Relaxed structures: Pbcn Mo2C(010) on C2/m Nb2Se(001)

3 cells of Mo2C(010) on 3 of Nb2Se(001), with [101] along [1-10]; the film is strained by +2.5% and −4.9% in the plane and +1.5% along its normal. The learned potential PET-MAD placed the film on the substrate, for up to three pairs of terminations. DFT then relaxed up to 6 Å on each side of the interface, with the rest of the substrate held and the rest of the film rigid, and the same atoms of each slab alone.

The interface (24 C, 48 Mo, 48 Nb and 24 Se atoms), relaxed in r2SCAN+rVV10:
144
Lattice="1.7132 6.9977 0 -10.2791 0 0 0 0 43.2" pbc="T T F"
Se -6.857 1.234 7.112
Se -3.431 1.234 7.112
Se -0.004 1.234 7.112
Nb -8.57 3.225 7.332
Nb -5.144 3.225 7.332
Nb -1.718 3.225 7.332
Se -6.856 5.236 7.504
Se -3.43 5.236 7.504
Se -0.004 5.236 7.504
Nb -8.568 0.485 9.154
Nb -5.142 0.485 9.154
Nb -1.715 0.485 9.154
Nb -6.857 2.92 9.375
Nb -3.43 2.92 9.375
Nb -0.004 2.92 9.375
Nb -8.57 5.219 9.563
Nb -5.144 5.219 9.563
Nb -1.717 5.219 9.563
Nb -6.853 0.61 11.48
Nb -3.426 0.61 11.48
Nb 0 0.61 11.48
Nb -8.566 2.841 11.672
Nb -5.14 2.841 11.672
Nb -1.713 2.841 11.672
Nb -6.853 5.236 11.885
Nb -3.426 5.236 11.885
Nb 0 5.236 11.885
Se -8.566 0.57 13.47
Se -5.14 0.57 13.47
Se -1.713 0.57 13.47
Se -8.566 4.571 13.875
Se -5.14 4.571 13.875
Se -1.713 4.571 13.875
Nb -6.853 2.57 14.036
Nb -3.426 2.57 14.036
Nb 0 2.57 14.036
Nb -8.566 3.608 16.322
Nb -5.14 3.608 16.322
Nb -1.713 3.608 16.322
Se -6.853 1.607 16.482
Se -3.426 1.607 16.482
Se 0 1.607 16.482
Se -6.853 5.608 16.887
Se -3.426 5.608 16.887
Se 0 5.608 16.887
Nb -8.566 0.942 18.472
Nb -5.14 0.942 18.472
Nb -1.713 0.942 18.472
Nb -6.853 3.337 18.685
Nb -3.426 3.337 18.685
Nb 0 3.337 18.685
Nb -8.574 5.581 18.857
Nb -5.143 5.581 18.864
Nb -1.718 5.574 18.862
Nb -0.008 1.003 20.824
Nb -3.447 1.054 20.816
Nb -6.864 1.024 20.855
Nb -8.549 3.233 20.959
Nb -5.133 3.261 20.954
Nb -1.733 3.251 20.982
Nb -6.883 5.682 21.09
Nb -3.36 5.678 21.11
Nb 0.021 5.638 21.161
Se -8.595 0.935 22.84
Se -5.126 1.025 22.82
Se -1.807 0.981 22.796
Se -5.135 5.162 22.958
Se -1.629 5.006 23.114
Se -8.588 4.956 23.163
Nb 0.016 2.951 23.263
Nb -6.727 3.117 23.499
Nb -3.531 3.146 23.643
Mo -2.357 1.075 25.394
Mo -5.327 1.259 25.368
C -7.129 2.166 25.372
C -3.117 4.485 25.398
Mo -4.813 5.497 25.402
Mo -7.689 5.838 25.413
Mo -8.766 3.375 25.472
Mo -1.334 3.549 25.513
C 0.954 6.91 25.489
C -3.877 1.012 26.829
Mo -7.609 0.816 26.919
Mo -0.168 1.325 26.927
Mo -3.699 3.135 26.898
Mo -6.432 3.611 26.87
C -6.205 5.729 26.892
Mo -2.521 5.92 26.896
C 0.101 3.428 26.994
Mo 0.392 5.528 26.987
Mo -2.524 0.843 28.429
C -9.035 1.047 28.431
Mo -5.322 1.27 28.399
C -5.077 3.374 28.437
Mo -4.77 5.478 28.439
C -1.087 5.749 28.423
Mo -7.597 5.941 28.428
Mo -8.783 3.153 28.479
Mo -1.34 3.655 28.465
C -4.197 6.894 29.949
Mo -7.694 0.869 30.007
Mo -0.135 1.247 29.995
C -1.919 2.226 29.965
Mo -3.706 3.198 30.002
Mo -6.41 3.588 30.009
C -8.194 4.566 29.973
Mo 0.3 5.551 29.99
Mo -2.417 5.922 30.01
Mo -2.557 0.878 31.458
Mo -5.273 1.245 31.456
C -7.056 2.227 31.519
Mo -8.838 3.21 31.458
Mo -1.275 3.578 31.456
C -3.059 4.56 31.519
Mo -4.841 5.543 31.458
Mo -7.557 5.91 31.456
C 0.939 6.892 31.519
Mo -7.625 0.82 33.032
C -3.915 1.062 33.032
Mo -0.209 1.303 33.034
Mo -3.628 3.152 33.032
C 0.083 3.394 33.032
Mo -6.49 3.635 33.034
Mo 0.37 5.485 33.032
C -6.199 5.727 33.032
Mo -2.493 5.968 33.034
Mo -2.472 0.853 34.532
C -9.057 1.06 34.544
Mo -5.356 1.267 34.533
Mo -8.754 3.185 34.532
C -5.059 3.392 34.544
Mo -1.358 3.599 34.533
Mo -4.757 5.518 34.532
C -1.062 5.725 34.544
Mo -7.64 5.932 34.533
Mo -7.537 0.982 35.939
Mo -0.294 1.137 35.94
Mo -3.54 3.315 35.939
Mo -6.575 3.47 35.94
Mo 0.458 5.647 35.939
Mo -2.578 5.802 35.94
C -1.917 2.224 36.124
C -8.199 4.557 36.124
C -4.201 6.889 36.124

The strained slab of Pbcn Mo2C(010) alone (24 C and 48 Mo atoms), relaxed in r2SCAN+rVV10:
72
Lattice="1.7132 6.9977 0 -10.2791 0 0 0 0 24" pbc="T T F"
C -7.053 2.27 6.624
C -3.056 4.602 6.624
C 0.942 6.935 6.624
Mo -2.375 1.057 6.764
Mo -5.448 1.152 6.763
Mo -8.657 3.389 6.764
Mo -1.451 3.484 6.763
Mo -4.66 5.722 6.764
Mo -7.732 5.817 6.763
Mo -7.613 0.886 8.205
C -3.912 1.103 8.158
Mo -0.21 1.321 8.205
Mo -3.615 3.218 8.206
C 0.085 3.436 8.158
Mo -6.492 3.653 8.205
Mo 0.382 5.551 8.205
C -6.196 5.768 8.158
Mo -2.495 5.986 8.205
Mo -2.493 0.863 9.692
C -9.051 1.104 9.703
Mo -5.331 1.345 9.692
Mo -8.774 3.196 9.692
C -5.053 3.437 9.703
Mo -1.333 3.678 9.692
Mo -4.777 5.528 9.692
C -1.056 5.769 9.703
Mo -7.615 6.01 9.692
C -1.913 2.27 11.226
C -8.194 4.602 11.226
C -4.197 6.935 11.226
Mo -7.696 0.905 11.281
Mo -0.127 1.302 11.282
Mo -3.698 3.237 11.281
Mo -6.409 3.634 11.282
Mo 0.299 5.57 11.281
Mo -2.411 5.967 11.282
Mo -2.553 0.92 12.727
Mo -5.269 1.288 12.725
Mo -8.835 3.253 12.727
Mo -1.272 3.62 12.725
Mo -4.837 5.585 12.727
Mo -7.553 5.953 12.725
C -7.052 2.269 12.788
C -3.055 4.602 12.788
C 0.943 6.934 12.788
Mo -7.621 0.862 14.302
C -3.911 1.104 14.301
Mo -0.205 1.345 14.303
Mo -3.624 3.195 14.302
C 0.086 3.436 14.301
Mo -6.487 3.677 14.303
Mo 0.374 5.527 14.302
C -6.195 5.769 14.301
Mo -2.489 6.01 14.303
Mo -2.469 0.895 15.802
C -9.053 1.102 15.813
Mo -5.352 1.309 15.802
Mo -8.75 3.228 15.802
C -5.056 3.434 15.813
Mo -1.354 3.642 15.802
Mo -4.753 5.56 15.802
C -1.058 5.767 15.813
Mo -7.636 5.974 15.802
Mo -7.533 1.024 17.208
Mo -0.29 1.179 17.209
Mo -3.536 3.357 17.208
Mo -6.572 3.512 17.209
Mo 0.462 5.689 17.208
Mo -2.574 5.844 17.209
C -1.913 2.267 17.394
C -8.195 4.599 17.394
C -4.198 6.932 17.394

The interface (24 C, 48 Mo, 48 Nb and 24 Se atoms), relaxed in r2SCAN+rVV10:
144
Lattice="1.7132 6.9977 0 -10.2791 0 0 0 0 43.2" pbc="T T F"
Se -6.857 1.234 7.124
Se -3.431 1.234 7.124
Se -0.004 1.234 7.124
Nb -8.57 3.225 7.344
Nb -5.144 3.225 7.344
Nb -1.718 3.225 7.344
Se -6.856 5.236 7.516
Se -3.43 5.236 7.516
Se -0.004 5.236 7.516
Nb -8.568 0.485 9.166
Nb -5.142 0.485 9.166
Nb -1.715 0.485 9.166
Nb -6.857 2.92 9.387
Nb -3.43 2.92 9.387
Nb -0.004 2.92 9.387
Nb -8.57 5.219 9.575
Nb -5.144 5.219 9.575
Nb -1.717 5.219 9.575
Nb -6.853 0.61 11.492
Nb -3.426 0.61 11.492
Nb 0 0.61 11.492
Nb -8.566 2.841 11.684
Nb -5.14 2.841 11.684
Nb -1.713 2.841 11.684
Nb -6.853 5.236 11.897
Nb -3.426 5.236 11.897
Nb 0 5.236 11.897
Se -8.566 0.57 13.482
Se -5.14 0.57 13.482
Se -1.713 0.57 13.482
Se -8.566 4.571 13.887
Se -5.14 4.571 13.887
Se -1.713 4.571 13.887
Nb -6.853 2.57 14.047
Nb -3.426 2.57 14.047
Nb 0 2.57 14.047
Nb -8.566 3.608 16.334
Nb -5.14 3.608 16.334
Nb -1.713 3.608 16.334
Se -6.853 1.607 16.494
Se -3.426 1.607 16.494
Se 0 1.607 16.494
Se -6.853 5.608 16.899
Se -3.426 5.608 16.899
Se 0 5.608 16.899
Nb -8.566 0.942 18.484
Nb -5.14 0.942 18.484
Nb -1.713 0.942 18.484
Nb -6.853 3.337 18.697
Nb -3.426 3.337 18.697
Nb 0 3.337 18.697
Nb -8.565 5.589 18.868
Nb -5.141 5.582 18.883
Nb -1.708 5.575 18.863
Nb -6.786 1.06 20.807
Nb -3.464 1.035 20.876
Nb -0.05 1.002 20.853
Nb -1.733 3.187 20.95
Nb -8.552 3.26 20.996
Nb -5.131 3.295 21.016
Nb -3.332 5.648 21.071
Nb -6.933 5.673 21.127
Nb 0.009 5.615 21.209
Se -8.499 0.993 22.675
Se -1.817 0.886 22.884
Se -5.175 1.101 22.913
Se -5.059 5.311 22.935
Se -1.675 4.802 23.066
Se -8.643 4.929 23.319
Nb -0.015 2.74 23.495
Nb -3.557 3.115 23.679
Nb -6.583 3.345 23.703
C -5.079 3.449 25.217
C -9.247 1.361 25.299
Mo -4.746 5.606 25.435
C -0.998 6.039 25.449
Mo -2.386 0.99 25.453
Mo -5.408 1.349 25.482
Mo -1.419 4.079 25.531
Mo -7.748 6.349 25.461
Mo -8.777 3.369 25.558
C -6.249 5.94 26.742
Mo -7.669 1.088 26.807
C -3.893 1.284 26.827
Mo -3.672 3.399 26.826
Mo -6.473 3.766 26.813
Mo -0.267 1.557 26.938
C 0.033 3.661 26.916
Mo 0.385 5.756 26.986
Mo -2.496 6.185 26.957
Mo -5.283 1.462 28.445
C -7.081 2.449 28.381
C -3.11 4.762 28.414
Mo -4.901 5.746 28.429
Mo -7.537 6.162 28.442
C -0.78 0.154 28.467
Mo -2.601 1.112 28.485
Mo -8.862 3.446 28.507
Mo -1.302 3.83 28.509
C -5.957 0.111 29.93
Mo -7.721 1.109 29.904
Mo -0.15 1.501 29.928
Mo -3.735 3.427 29.919
Mo -6.423 3.82 29.905
Mo 0.28 5.772 29.928
Mo -2.448 6.144 29.917
C -1.947 2.462 29.98
C -8.196 4.807 29.956
Mo -2.511 1.068 31.484
C -9.079 1.296 31.514
Mo -5.364 1.524 31.483
Mo -8.793 3.4 31.484
C -5.082 3.628 31.514
Mo -1.366 3.857 31.483
Mo -4.795 5.733 31.484
C -1.084 5.961 31.514
Mo -7.648 6.189 31.483
Mo -7.654 1.082 33.007
C -3.939 1.295 32.975
Mo -0.222 1.508 33.007
Mo -3.656 3.415 33.007
C 0.059 3.627 32.975
Mo -6.503 3.84 33.007
Mo 0.341 5.747 33.007
C -6.223 5.96 32.975
Mo -2.506 6.173 33.007
C -0.797 0.129 34.584
Mo -2.619 1.048 34.588
Mo -5.26 1.537 34.585
C -7.079 2.462 34.584
Mo -8.901 3.381 34.588
Mo -1.263 3.87 34.585
C -3.081 4.794 34.584
Mo -4.904 5.713 34.588
Mo -7.544 6.202 34.585
Mo -7.718 0.937 35.792
Mo -0.16 1.65 35.799
Mo -3.721 3.27 35.792
Mo -6.441 3.982 35.799
Mo 0.277 5.602 35.792
Mo -2.444 6.315 35.799
C -5.937 0.126 36.13
C -1.939 2.459 36.13
C -8.221 4.791 36.13

The strained slab of Pbcn Mo2C(010) alone (24 C and 48 Mo atoms), relaxed in r2SCAN+rVV10:
72
Lattice="1.7132 6.9977 0 -10.2791 0 0 0 0 24" pbc="T T F"
C -9.07 1.335 6.588
C -5.072 3.667 6.588
C -1.075 6 6.588
Mo -2.397 0.95 6.901
Mo -5.462 1.719 6.901
Mo -8.679 3.282 6.901
Mo -1.465 4.052 6.901
Mo -4.681 5.615 6.901
Mo -7.747 6.385 6.901
C -3.93 1.335 8.129
C 0.068 3.667 8.129
C -6.214 6 8.129
Mo -7.586 1.134 8.178
Mo -0.273 1.536 8.177
Mo -3.589 3.466 8.177
Mo -6.555 3.868 8.177
Mo 0.409 5.799 8.178
Mo -2.558 6.201 8.177
C -0.789 0.169 9.726
C -7.071 2.501 9.726
C -3.073 4.834 9.726
Mo -2.612 1.169 9.796
Mo -5.247 1.502 9.796
Mo -8.894 3.501 9.796
Mo -1.25 3.834 9.796
Mo -4.896 5.834 9.796
Mo -7.532 6.167 9.796
C -5.928 0.169 11.274
Mo -7.712 1.164 11.252
Mo -0.147 1.507 11.252
C -1.931 2.501 11.274
Mo -3.715 3.496 11.252
Mo -6.428 3.839 11.251
C -8.213 4.834 11.274
Mo 0.283 5.829 11.252
Mo -2.431 6.172 11.251
Mo -2.502 1.107 12.805
C -9.07 1.335 12.835
Mo -5.355 1.563 12.804
Mo -8.784 3.44 12.805
C -5.073 3.667 12.835
Mo -1.357 3.896 12.804
Mo -4.787 5.772 12.805
C -1.075 6 12.835
Mo -7.639 6.229 12.804
Mo -7.645 1.121 14.329
C -3.93 1.334 14.296
Mo -0.213 1.547 14.329
Mo -3.648 3.454 14.329
C 0.067 3.666 14.296
Mo -6.495 3.879 14.329
Mo 0.35 5.786 14.329
C -6.214 5.999 14.296
Mo -2.497 6.212 14.329
C -0.788 0.168 15.906
Mo -2.611 1.087 15.909
Mo -5.252 1.576 15.906
C -7.07 2.501 15.906
Mo -8.892 3.42 15.909
Mo -1.254 3.909 15.906
C -3.072 4.833 15.906
Mo -4.895 5.752 15.909
Mo -7.536 6.241 15.906
Mo -7.709 0.976 17.113
Mo -0.151 1.689 17.12
Mo -3.712 3.309 17.113
Mo -6.433 4.021 17.12
Mo 0.285 5.641 17.113
Mo -2.435 6.354 17.12
C -5.928 0.165 17.451
C -1.93 2.498 17.451
C -8.212 4.83 17.451
